Relaxed crystal structures

KHgClF2 (Pm), relaxed in r2SCAN:
{"group": "Pm", "cell": {"a": 3.968, "b": 4.388, "c": 6.224, "beta": 100.98}, "sites": [["K", "1a", 0, 0, 0], ["Hg", "1b", 0.3527, 0.5, 0.5848], ["Cl", "1b", 0.5865, 0.5, 0.2532], ["F", "1a", 0.4146, 0, 0.7216], ["F", "1b", 0.9548, 0.5, 0.7783]]}

KHgF3 (Pnma), relaxed in r2SCAN:
{"group": "Pnma", "cell": {"a": 6.389, "b": 8.748, "c": 6.153}, "sites": [["K", "4c", 0.0554, 0.25, 0.9828], ["Hg", "4b", 0, 0, 0.5], ["F", "4c", 0.4586, 0.25, 0.1017], ["F", "8d", 0.2937, 0.0536, 0.7014]]}

KLaHg2O4 (C2/m), relaxed in r2SCAN:
{"group": "C2/m", "cell": {"a": 13.383, "b": 3.885, "c": 6.752, "beta": 110.7}, "sites": [["La", "2a", 0, 0, 0], ["K", "2d", 0, 0.5, 0.5], ["Hg", "4i", 0.7482, 0, 0.2153], ["O", "4i", 0.5985, 0, 0.2067], ["O", "4i", 0.1062, 0, 0.7885]]}

KHg2InO4 (P2/m), relaxed in r2SCAN:
{"group": "P2/m", "cell": {"a": 6.697, "b": 3.5, "c": 6.722, "beta": 114.41}, "sites": [["In", "1a", 0, 0, 0], ["K", "1f", 0, 0.5, 0.5], ["Hg", "1e", 0.5, 0.5, 0], ["Hg", "1g", 0.5, 0, 0.5], ["O", "2n", 0.8123, 0.5, 0.0502], ["O", "2m", 0.8188, 0, 0.6604]]}

KHg2InO4 (P-1), relaxed in r2SCAN:
{"group": "P-1", "cell": {"a": 6.797, "b": 3.421, "c": 5.966, "alpha": 91.57, "beta": 92.84, "gamma": 90.12}, "sites": [["In", "1a", 0, 0, 0], ["K", "1e", 0.5, 0.5, 0], ["Hg", "2i", 0.2018, 0.7201, 0.5003], ["O", "2i", 0.1438, 0.5107, 0.1855], ["O", "2i", 0.7523, -0.0103, 0.2112]]}

K2HgIn2O5 (P-1), relaxed in r2SCAN:
{"group": "P-1", "cell": {"a": 6.53, "b": 3.347, "c": 14.492, "alpha": 83.71, "beta": 101.21, "gamma": 90.19}, "sites": [["In", "2i", 0.9735, 0.2052, 0.0952], ["In", "2i", 0.9176, 0.6135, 0.2854], ["K", "2i", 0.4719, 0.7031, 0.098], ["K", "2i", 0.4187, 0.1083, 0.2917], ["Hg", "2i", 0.2111, 0.2221, 0.5], ["O", "2i", 0.8123, 0.7459, 0.0069], ["O", "2i", 0.1286, 0.6654, 0.1832], ["O", "2i", 0.7634, 0.1535, 0.1997], ["O", "2i", 0.0951, 0.0816, 0.3686], ["O", "2i", 0.693, 0.5559, 0.3782]]}

KHgInO3 (P-1), relaxed in r2SCAN:
{"group": "P-1", "cell": {"a": 6.663, "b": 3.377, "c": 8.884, "alpha": 79.96, "beta": 97.42, "gamma": 90.37}, "sites": [["In", "2i", 0.9546, 0.1782, 0.1523], ["K", "2i", 0.4547, 0.6736, 0.1597], ["Hg", "2i", 0.209, 0.7238, 0.5013], ["O", "2i", 0.1781, 0.2604, 0.9864], ["O", "2i", 0.1199, 0.6258, 0.2862], ["O", "2i", 0.7165, 0.0985, 0.2986]]}

KHgScO3 (P-1), relaxed in r2SCAN:
{"group": "P-1", "cell": {"a": 6.685, "b": 3.29, "c": 8.773, "alpha": 80.89, "beta": 97.95, "gamma": 90.35}, "sites": [["Sc", "2i", 0.9576, 0.182, 0.1499], ["K", "2i", 0.4555, 0.676, 0.1595], ["Hg", "2i", 0.2098, 0.7289, 0.5005], ["O", "2i", 0.1659, 0.2574, 0.9826], ["O", "2i", 0.1226, 0.6292, 0.2822], ["O", "2i", 0.7246, 0.1093, 0.2918]]}

K3Hg2Sc3O8 (P-1), relaxed in r2SCAN:
{"group": "P-1", "cell": {"a": 6.579, "b": 3.269, "c": 11.445, "alpha": 91.26, "beta": 100.32, "gamma": 90.18}, "sites": [["Sc", "1a", 0, 0, 0], ["Sc", "2i", 0.9404, 0.5135, 0.2309], ["K", "1e", 0.5, 0.5, 0], ["K", "2i", 0.4385, 0.0123, 0.2419], ["Hg", "2i", 0.2094, 0.2281, 0.4988], ["O", "2i", 0.1449, 0.5086, 0.106], ["O", "2i", 0.7984, 0.0104, 0.1284], ["O", "2i", 0.1102, 0.0215, 0.3322], ["O", "2i", 0.7162, 0.5085, 0.343]]}

K3Hg2In3O8 (P-1), relaxed in r2SCAN:
{"group": "P-1", "cell": {"a": 6.576, "b": 3.357, "c": 11.567, "alpha": 90.48, "beta": 99.82, "gamma": 90.24}, "sites": [["In", "1a", 0, 0, 0], ["In", "2i", 0.9323, 0.5052, 0.2343], ["K", "1e", 0.5, 0.5, 0], ["K", "2i", 0.4325, 0.0039, 0.2426], ["Hg", "2i", 0.2096, 0.2228, 0.5004], ["O", "2i", 0.1501, 0.5057, 0.109], ["O", "2i", 0.7838, 0.0013, 0.1281], ["O", "2i", 0.104, 0.0161, 0.3373], ["O", "2i", 0.7028, 0.4952, 0.3484]]}
